Relaxed crystal structures

Cs2RbPbF6 (Fm-3m), relaxed in r2SCAN:
{"group": "Fm-3m", "cell": {"a": 9.746}, "sites": [["Cs", "8c", 0.25, 0.25, 0.25], ["Rb", "4a", 0, 0, 0], ["Pb", "4b", 0.5, 0.5, 0.5], ["F", "24e", 0.271, 0, 0]]}

Rb2KCrF6 (Fm-3m), relaxed in r2SCAN:
{"group": "Fm-3m", "cell": {"a": 8.808}, "sites": [["Rb", "8c", 0.25, 0.25, 0.25], ["K", "4a", 0, 0, 0], ["Cr", "4b", 0.5, 0.5, 0.5], ["F", "24e", 0.2831, 0, 0]]}

Cs2RbCrF6 (Fm-3m), relaxed in r2SCAN:
{"group": "Fm-3m", "cell": {"a": 9.169}, "sites": [["Cs", "8c", 0.25, 0.25, 0.25], ["Rb", "4a", 0, 0, 0], ["Cr", "4b", 0.5, 0.5, 0.5], ["F", "24e", 0.2909, 0, 0]]}
